Relaxed structures from a DFT study of interstitial N at the Σ7 (321)[-111] symmetric tilt grain boundary in CsCl-type NiAl

They can include metastable forms and reference structures, such as a clean host or a free molecule. Learned potentials proposed many of the starting structures, and made any amorphous part.

A slab (Al102NNi102), relaxed in r2SCAN with the first 30 atoms held:
205
Lattice="8.267 -6.1864 0 6.6136 6.1864 0 0 0 38.38" pbc="T T F"
Al 2.469 1.008 17.353
Al 7.429 1.008 17.353
Al 12.389 1.008 17.353
Ni 3.372 -1.266 17.664
Ni 8.333 -1.266 17.664
Ni 13.293 -1.266 17.664
Al 5.861 -1.213 17.665
Al 10.822 -1.213 17.665
Al 7.515 4.973 17.665
Ni 8.164 -5.253 17.869
Ni 4.858 0.933 17.869
Ni 9.818 0.933 17.869
Al 9.157 -3.253 18.703
Ni 6.627 -3.219 18.742
Al 5.85 2.933 18.703
Al 10.81 2.933 18.703
Ni 3.32 2.967 18.742
Ni 8.281 2.967 18.742
Ni 4.914 -1.077 19.807
Ni 9.875 -1.077 19.807
Al 2.439 -1.022 19.806
Al 7.399 -1.022 19.806
Al 12.36 -1.022 19.806
Ni 6.568 5.109 19.807
Al 7.417 -4.951 20.29
Al 4.11 1.235 20.29
Al 9.071 1.235 20.29
Ni 1.628 1.28 20.394
Ni 6.588 1.28 20.394
Ni 11.548 1.28 20.394
Al 2.547 0.943 6.489
Al 7.507 0.943 6.489
Al 12.467 0.943 6.489
Ni 8.288 -5.304 6.647
Ni 4.981 0.883 6.647
Ni 9.942 0.883 6.647
Al 5.889 -1.258 7.115
Al 10.849 -1.258 7.115
Al 7.542 4.929 7.115
Ni 3.404 -1.179 7.312
Ni 8.364 -1.179 7.313
Ni 13.324 -1.179 7.312
Al 9.19 -3.422 7.821
Al 5.883 2.764 7.821
Al 10.843 2.764 7.821
Ni 6.741 -3.413 7.938
Ni 3.434 2.773 7.938
Ni 8.394 2.773 7.938
Al 4.209 0.54 8.792
Al 9.169 0.54 8.792
Al 14.129 0.54 8.792
Ni 1.72 0.553 8.776
Ni 6.681 0.553 8.776
Ni 11.641 0.553 8.776
Al 2.572 -1.677 9.489
Ni 5.06 -1.708 9.464
Al 7.532 -1.677 9.489
Ni 10.02 -1.709 9.464
Al 12.492 -1.677 9.488
Ni 6.713 4.478 9.464
Al 5.896 -3.88 10.235
Al 2.589 2.306 10.235
Al 7.55 2.306 10.235
Ni 8.391 -3.879 10.258
Ni 5.084 2.307 10.258
Ni 10.044 2.307 10.258
Al 0.908 0.08 11.031
Ni 3.385 0.081 11.032
Al 5.868 0.08 11.031
Ni 8.345 0.081 11.032
Al 10.828 0.08 11.031
Ni 13.306 0.081 11.032
Al 4.229 -2.114 11.799
Ni 6.705 -2.129 11.773
Al 9.189 -2.114 11.799
Ni 11.665 -2.129 11.773
Al 5.882 4.072 11.799
Ni 8.358 4.057 11.773
Ni 9.999 -4.316 12.544
Ni 6.692 1.87 12.544
Ni 11.653 1.87 12.545
Al 7.527 -4.33 12.554
Al 4.22 1.856 12.554
Al 9.181 1.856 12.554
Al 2.592 -0.36 13.29
Al 7.552 -0.36 13.291
Al 12.512 -0.36 13.29
Ni 5.08 -0.337 13.335
Ni 10.04 -0.337 13.336
Ni 6.733 5.85 13.336
Al 5.885 -2.558 14.079
Ni 8.365 -2.602 14.128
Al 10.845 -2.558 14.078
Ni 5.058 3.585 14.127
Al 7.538 3.629 14.078
Ni 10.018 3.584 14.128
Ni 6.634 -4.76 14.834
Ni 3.327 1.426 14.835
Ni 8.287 1.427 14.835
Al 9.156 -4.796 14.897
Al 5.849 1.391 14.897
Al 10.81 1.391 14.897
Ni 1.854 -0.791 15.54
Ni 6.814 -0.79 15.54
Ni 11.774 -0.791 15.539
Al 4.277 -0.73 15.574
Al 9.237 -0.729 15.575
Al 5.93 5.457 15.575
Ni 5.026 -3.038 16.346
Ni 9.986 -3.038 16.346
Ni 6.68 3.149 16.346
Al 7.508 -3.15 16.428
Al 4.201 3.037 16.428
Al 9.161 3.037 16.428
Al 4.007 -2.751 21.325
Ni 6.445 -2.782 21.256
Al 8.97 -2.751 21.327
Ni 11.407 -2.781 21.265
Al 5.661 3.437 21.328
Ni 8.099 3.409 21.26
Al 0.786 -0.501 21.995
Ni 3.281 -0.478 21.969
Al 5.745 -0.503 21.989
Ni 8.24 -0.478 21.968
Al 10.706 -0.504 21.993
Ni 13.203 -0.48 21.967
Ni 8.153 -4.516 22.728
Ni 4.846 1.669 22.722
Al 7.341 1.67 22.747
Ni 9.803 1.672 22.726
Al 12.3 1.666 22.749
Al 2.382 1.668 22.758
Ni 4.895 -2.286 23.534
Al 7.354 -2.289 23.51
Ni 9.849 -2.289 23.547
Al 12.314 -2.292 23.521
Ni 6.543 3.9 23.547
Al 9.009 3.902 23.515
Ni 1.593 -0.088 24.296
Al 4.062 -0.08 24.294
Ni 6.552 -0.086 24.277
Al 9.024 -0.079 24.291
Ni 11.51 -0.09 24.288
Al 13.981 -0.084 24.294
Ni 6.522 -4.065 25.043
Al 9.002 -4.071 25.038
Al 5.693 2.117 25.032
Ni 8.177 2.128 25.041
Al 10.654 2.12 25.029
Ni 3.219 2.117 25.07
Al 10.675 -1.852 25.834
Ni 3.231 -1.848 25.813
Al 5.709 -1.843 25.82
Ni 8.192 -1.849 25.805
Ni 4.884 4.329 25.825
Al 7.369 4.343 25.837
Ni 8.177 -5.828 26.599
Al 2.401 0.358 26.61
Ni 4.875 0.368 26.603
Al 7.36 0.361 26.58
Ni 9.835 0.358 26.596
Al 12.317 0.358 26.586
Ni 4.842 -3.612 27.312
Al 7.334 -3.62 27.318
Ni 9.808 -3.625 27.331
Ni 6.515 2.563 27.304
Al 8.996 2.565 27.331
Al 4.04 2.563 27.37
Al 4.055 -1.39 28.133
Ni 6.544 -1.394 28.111
Al 9.019 -1.405 28.125
Ni 11.516 -1.405 28.135
Al 5.709 4.776 28.14
Ni 8.195 4.784 28.163
Al 8.994 -5.399 28.878
Al 5.699 0.814 28.884
Ni 8.208 0.767 28.889
Al 10.663 0.806 28.875
Ni 13.155 0.788 28.889
Ni 3.235 0.793 28.966
Al 5.674 -3.168 29.558
Ni 8.136 -3.175 29.567
Al 10.625 -3.171 29.593
Al 7.328 3.001 29.572
Ni 9.808 3.032 29.592
Ni 4.839 3.056 29.656
Ni 9.868 -0.957 30.428
Ni 4.912 -0.945 30.429
Al 7.355 -0.953 30.515
Al 12.307 -0.917 30.511
Ni 6.532 5.204 30.468
Al 2.39 -0.948 30.557
Ni 1.522 1.276 31.029
Ni 6.61 1.266 31.028
Ni 11.502 1.31 31.049
Al 7.348 -4.977 31.271
Al 4.071 1.133 31.334
Al 9.053 1.187 31.255
Ni 6.446 -2.823 31.707
Ni 8.169 3.33 31.703
Ni 11.318 -2.732 31.784
Al 4.032 -2.761 31.886
Al 8.915 -2.742 31.852
Al 5.807 3.415 32
N 4.35 2.467 32.573

A slab (Al102NNi102), relaxed in r2SCAN with the first 30 atoms held:
205
Lattice="8.267 -6.1864 0 6.6136 6.1864 0 0 0 38.38" pbc="T T F"
Al 2.469 1.008 17.353
Al 7.429 1.008 17.353
Al 12.389 1.008 17.353
Ni 3.372 -1.266 17.664
Ni 8.333 -1.266 17.664
Ni 13.293 -1.266 17.664
Al 5.861 -1.213 17.665
Al 10.822 -1.213 17.665
Al 7.515 4.973 17.665
Ni 8.164 -5.253 17.869
Ni 4.858 0.933 17.869
Ni 9.818 0.933 17.869
Al 9.157 -3.253 18.703
Ni 6.627 -3.219 18.742
Al 5.85 2.933 18.703
Al 10.81 2.933 18.703
Ni 3.32 2.967 18.742
Ni 8.281 2.967 18.742
Ni 4.914 -1.077 19.807
Ni 9.875 -1.077 19.807
Al 2.439 -1.022 19.806
Al 7.399 -1.022 19.806
Al 12.36 -1.022 19.806
Ni 6.568 5.109 19.807
Al 7.417 -4.951 20.29
Al 4.11 1.235 20.29
Al 9.071 1.235 20.29
Ni 1.628 1.28 20.394
Ni 6.588 1.28 20.394
Ni 11.548 1.28 20.394
Al 2.546 0.943 6.488
Al 7.506 0.943 6.488
Al 12.467 0.943 6.488
Ni 8.287 -5.303 6.647
Ni 4.981 0.883 6.647
Ni 9.941 0.883 6.647
Al 5.888 -1.257 7.115
Al 10.848 -1.257 7.115
Al 7.542 4.929 7.115
Ni 3.403 -1.179 7.312
Ni 8.363 -1.179 7.312
Ni 13.323 -1.179 7.312
Al 9.189 -3.422 7.821
Al 5.882 2.765 7.821
Al 10.842 2.765 7.821
Ni 6.74 -3.413 7.938
Ni 3.433 2.774 7.938
Ni 8.393 2.774 7.938
Al 4.208 0.541 8.792
Al 9.168 0.541 8.792
Al 14.129 0.541 8.791
Ni 1.72 0.553 8.776
Ni 6.68 0.553 8.776
Ni 11.64 0.553 8.776
Al 2.571 -1.677 9.488
Ni 5.059 -1.708 9.464
Al 7.531 -1.677 9.488
Ni 10.019 -1.708 9.464
Al 12.491 -1.677 9.488
Ni 6.713 4.479 9.464
Al 5.895 -3.88 10.235
Al 2.589 2.306 10.235
Al 7.549 2.306 10.235
Ni 8.39 -3.879 10.258
Ni 5.084 2.308 10.258
Ni 10.044 2.308 10.258
Al 0.907 0.08 11.031
Ni 3.385 0.081 11.032
Al 5.867 0.08 11.031
Ni 8.345 0.081 11.032
Al 10.827 0.08 11.031
Ni 13.305 0.081 11.031
Al 4.228 -2.114 11.799
Ni 6.705 -2.129 11.773
Al 9.188 -2.114 11.799
Ni 11.665 -2.129 11.773
Al 5.882 4.072 11.799
Ni 8.358 4.058 11.773
Ni 9.999 -4.316 12.544
Ni 6.692 1.87 12.545
Ni 11.652 1.87 12.544
Al 7.527 -4.33 12.554
Al 4.22 1.856 12.554
Al 9.18 1.856 12.554
Al 2.591 -0.36 13.29
Al 7.552 -0.36 13.29
Al 12.512 -0.36 13.29
Ni 5.079 -0.336 13.335
Ni 10.04 -0.336 13.335
Ni 6.733 5.85 13.336
Al 5.884 -2.558 14.079
Ni 8.364 -2.602 14.127
Al 10.845 -2.558 14.078
Ni 5.058 3.585 14.127
Al 7.538 3.629 14.078
Ni 10.018 3.585 14.127
Ni 6.634 -4.76 14.834
Ni 3.327 1.426 14.835
Ni 8.287 1.427 14.834
Al 9.156 -4.796 14.897
Al 5.849 1.391 14.897
Al 10.81 1.391 14.897
Ni 1.854 -0.791 15.54
Ni 6.814 -0.79 15.54
Ni 11.774 -0.79 15.539
Al 4.277 -0.73 15.574
Al 9.237 -0.729 15.575
Al 5.93 5.457 15.575
Ni 5.027 -3.038 16.346
Ni 9.986 -3.038 16.346
Ni 6.68 3.149 16.346
Al 7.508 -3.149 16.428
Al 4.201 3.037 16.428
Al 9.162 3.037 16.428
Ni 6.448 -2.779 21.26
Al 8.97 -2.751 21.327
Ni 11.407 -2.782 21.264
Al 4.009 -2.75 21.326
Al 5.662 3.436 21.327
Ni 8.098 3.405 21.259
Al 0.785 -0.503 21.993
Ni 3.281 -0.477 21.97
Al 5.746 -0.502 21.992
Ni 8.241 -0.479 21.968
Al 10.706 -0.505 21.99
Ni 13.199 -0.48 21.967
Ni 8.154 -4.515 22.728
Ni 4.849 1.67 22.727
Ni 9.809 1.668 22.718
Al 12.304 1.669 22.748
Al 2.383 1.669 22.757
Al 7.343 1.668 22.753
Ni 4.895 -2.286 23.538
Al 7.356 -2.287 23.517
Ni 9.852 -2.287 23.545
Al 12.317 -2.294 23.518
Ni 6.544 3.891 23.546
Al 9.008 3.895 23.511
Ni 1.591 -0.09 24.288
Al 4.063 -0.079 24.294
Ni 6.551 -0.084 24.29
Al 9.023 -0.08 24.291
Ni 11.515 -0.092 24.276
Al 13.982 -0.086 24.288
Ni 6.525 -4.068 25.048
Al 9.004 -4.067 25.035
Al 5.7 2.118 25.048
Al 10.657 2.115 25.024
Ni 3.224 2.124 25.069
Ni 8.184 2.12 25.053
Ni 3.228 -1.859 25.801
Al 5.713 -1.845 25.829
Ni 8.197 -1.843 25.819
Al 10.677 -1.844 25.831
Ni 4.884 4.327 25.822
Al 7.363 4.333 25.832
Ni 8.173 -5.83 26.586
Al 2.398 0.357 26.583
Ni 4.874 0.364 26.603
Al 7.359 0.365 26.599
Ni 9.834 0.362 26.586
Al 12.317 0.352 26.581
Al 7.339 -3.618 27.325
Ni 9.818 -3.605 27.322
Al 8.993 2.56 27.338
Ni 11.458 2.551 27.309
Al 4.048 2.569 27.377
Ni 6.508 2.569 27.352
Al 4.058 -1.416 28.105
Ni 6.552 -1.392 28.131
Al 9.018 -1.381 28.145
Ni 11.505 -1.399 28.135
Al 5.699 4.772 28.139
Ni 8.188 4.788 28.133
Al 8.998 -5.367 28.838
Ni 3.233 0.762 28.891
Al 5.698 0.798 28.902
Ni 8.173 0.797 28.946
Al 10.655 0.797 28.881
Ni 13.152 0.778 28.888
Al 5.688 -3.187 29.557
Al 10.637 -3.177 29.581
Ni 8.15 -3.144 29.576
Al 7.346 3.026 29.603
Ni 9.822 3.014 29.588
Ni 4.868 3.035 29.686
Ni 4.907 -0.999 30.383
Ni 6.57 5.298 30.409
Al 2.387 -0.987 30.481
Ni 9.888 -0.953 30.459
Al 12.319 -0.919 30.524
Al 7.348 -0.905 30.567
Ni 1.532 1.254 31.008
Ni 11.502 1.303 31.055
Ni 6.463 1.388 31.13
Al 7.355 -4.947 31.256
Al 3.92 0.972 31.273
Al 9.029 1.205 31.262
Ni 11.486 -2.861 31.708
Ni 6.478 -2.81 31.703
Ni 8.235 3.363 31.733
Al 9.013 -2.772 31.849
Al 4.066 -2.761 31.894
Al 5.933 3.742 32.029
N 4.852 2.305 32.059

A slab (Al102NNi102), relaxed in r2SCAN with the first 30 atoms held:
205
Lattice="8.267 -6.1864 0 6.6136 6.1864 0 0 0 38.38" pbc="T T F"
Al 2.469 1.008 17.353
Al 7.429 1.008 17.353
Al 12.389 1.008 17.353
Ni 3.372 -1.266 17.664
Ni 8.333 -1.266 17.664
Ni 13.293 -1.266 17.664
Al 5.861 -1.213 17.665
Al 10.822 -1.213 17.665
Al 7.515 4.973 17.665
Ni 8.164 -5.253 17.869
Ni 4.858 0.933 17.869
Ni 9.818 0.933 17.869
Al 9.157 -3.253 18.703
Ni 6.627 -3.219 18.742
Al 5.85 2.933 18.703
Al 10.81 2.933 18.703
Ni 3.32 2.967 18.742
Ni 8.281 2.967 18.742
Ni 4.914 -1.077 19.807
Ni 9.875 -1.077 19.807
Al 2.439 -1.022 19.806
Al 7.399 -1.022 19.806
Al 12.36 -1.022 19.806
Ni 6.568 5.109 19.807
Al 7.417 -4.951 20.29
Al 4.11 1.235 20.29
Al 9.071 1.235 20.29
Ni 1.628 1.28 20.394
Ni 6.588 1.28 20.394
Ni 11.548 1.28 20.394
Al 2.545 0.943 6.488
Al 7.505 0.943 6.488
Al 12.466 0.944 6.488
Ni 8.286 -5.303 6.647
Ni 4.98 0.883 6.647
Ni 9.94 0.883 6.647
Al 5.887 -1.257 7.115
Al 10.848 -1.257 7.114
Al 7.541 4.929 7.115
Ni 3.402 -1.179 7.312
Ni 8.362 -1.179 7.312
Ni 13.322 -1.179 7.312
Al 9.188 -3.422 7.82
Al 5.881 2.765 7.821
Al 10.842 2.765 7.821
Ni 6.739 -3.413 7.938
Ni 3.432 2.774 7.937
Ni 8.392 2.774 7.938
Al 4.208 0.541 8.791
Al 9.168 0.541 8.792
Al 14.128 0.541 8.791
Ni 1.719 0.553 8.776
Ni 6.679 0.553 8.776
Ni 11.639 0.553 8.776
Al 2.57 -1.677 9.488
Ni 5.058 -1.708 9.464
Al 7.53 -1.677 9.488
Ni 10.019 -1.708 9.463
Al 12.491 -1.677 9.488
Ni 6.712 4.478 9.463
Al 5.895 -3.88 10.235
Al 2.588 2.307 10.235
Al 7.548 2.307 10.235
Ni 8.39 -3.879 10.258
Ni 5.083 2.308 10.258
Ni 10.043 2.308 10.258
Al 0.906 0.08 11.031
Ni 3.384 0.081 11.032
Al 5.867 0.08 11.031
Ni 8.344 0.081 11.032
Al 10.827 0.08 11.031
Ni 13.304 0.081 11.032
Al 4.228 -2.114 11.799
Ni 6.704 -2.129 11.773
Al 9.188 -2.114 11.799
Ni 11.664 -2.129 11.773
Al 5.881 4.072 11.799
Ni 8.357 4.058 11.773
Ni 9.998 -4.316 12.544
Ni 6.692 1.871 12.545
Ni 11.652 1.871 12.544
Al 7.526 -4.33 12.554
Al 4.219 1.857 12.554
Al 9.18 1.856 12.553
Al 2.591 -0.36 13.29
Al 7.551 -0.36 13.29
Al 12.511 -0.36 13.29
Ni 5.079 -0.336 13.335
Ni 10.039 -0.337 13.335
Ni 6.732 5.85 13.335
Al 5.884 -2.557 14.078
Ni 8.364 -2.602 14.127
Al 10.844 -2.558 14.078
Ni 5.058 3.585 14.127
Al 7.538 3.629 14.079
Ni 10.017 3.584 14.127
Ni 6.634 -4.76 14.834
Ni 3.327 1.426 14.835
Ni 8.287 1.427 14.834
Al 9.156 -4.796 14.897
Al 5.849 1.391 14.897
Al 10.809 1.391 14.897
Ni 1.854 -0.791 15.54
Ni 6.814 -0.79 15.54
Ni 11.774 -0.79 15.539
Al 4.276 -0.73 15.574
Al 9.237 -0.73 15.574
Al 5.93 5.457 15.575
Ni 5.026 -3.039 16.346
Ni 9.986 -3.038 16.346
Ni 6.679 3.148 16.347
Al 7.508 -3.149 16.428
Al 4.201 3.037 16.428
Al 9.161 3.037 16.428
Ni 6.449 -2.784 21.265
Al 8.969 -2.751 21.333
Ni 11.408 -2.781 21.26
Al 4.01 -2.75 21.325
Al 5.659 3.441 21.326
Ni 8.099 3.409 21.258
Al 0.781 -0.497 21.993
Ni 3.279 -0.473 21.959
Al 5.744 -0.507 21.983
Ni 8.239 -0.482 21.972
Al 10.701 -0.503 21.996
Ni 13.193 -0.477 21.976
Ni 8.157 -4.515 22.741
Ni 4.845 1.673 22.71
Al 7.338 1.671 22.741
Ni 9.801 1.678 22.725
Al 2.379 1.675 22.755
Al 12.301 1.667 22.756
Ni 4.892 -2.29 23.541
Al 7.356 -2.293 23.531
Al 12.311 -2.29 23.523
Ni 6.536 3.906 23.544
Al 9.005 3.912 23.504
Ni 9.847 -2.286 23.56
Ni 1.583 -0.071 24.287
Al 4.055 -0.073 24.274
Ni 6.54 -0.09 24.257
Al 9.02 -0.083 24.299
Ni 11.501 -0.089 24.294
Al 13.977 -0.083 24.304
Al 5.69 2.114 25.023
Ni 8.185 2.138 25.016
Al 10.655 2.12 25.036
Ni 6.518 -4.078 25.064
Al 8.998 -4.057 25.067
Ni 3.21 2.126 25.061
Al 5.704 -1.862 25.822
Ni 3.228 -1.826 25.79
Ni 4.908 4.304 25.838
Al 7.369 4.351 25.827
Ni 8.193 -1.842 25.86
Al 10.677 -1.847 25.853
Al 7.329 0.356 26.514
Ni 8.17 -5.827 26.617
Ni 4.841 0.349 26.569
Al 12.315 0.339 26.599
Al 2.383 0.38 26.59
Ni 9.852 0.356 26.612
Ni 11.442 2.53 27.348
Ni 6.509 2.563 27.316
Al 9.009 2.619 27.293
Al 7.323 -3.639 27.351
Ni 9.8 -3.578 27.4
Al 4.027 2.557 27.354
Al 4.065 -1.407 28.118
Ni 6.535 -1.426 28.098
Ni 11.541 -1.414 28.146
Ni 8.22 4.813 28.139
Al 9.012 -1.379 28.219
Al 5.725 4.776 28.153
Ni 8.007 0.992 28.681
Al 9.005 -5.398 28.893
Ni 13.127 0.74 28.933
Ni 3.216 0.76 28.904
Al 5.643 0.808 28.856
Al 10.618 0.751 28.972
Ni 8.129 -3.252 29.606
Al 5.687 -3.182 29.58
Al 10.657 -3.188 29.649
Ni 4.849 3.02 29.627
Ni 9.839 3.044 29.597
Al 7.326 3.064 29.582
N 8.993 -0.156 29.8
Ni 4.97 -0.941 30.402
Al 7.384 -0.967 30.516
Ni 6.626 5.24 30.466
Al 2.455 -0.973 30.567
Al 12.464 -0.96 30.657
Ni 10.186 -1.073 30.91
Ni 6.529 1.292 31.037
Ni 1.604 1.229 31.068
Ni 11.574 1.328 31.103
Al 9.063 1.212 31.235
Al 7.412 -4.993 31.303
Al 4.08 1.151 31.275
Ni 6.553 -2.815 31.72
Ni 8.159 3.311 31.708
Ni 11.527 -2.904 31.799
Al 4.095 -2.746 31.882
Al 5.741 3.385 31.926
Al 9.044 -2.893 31.976
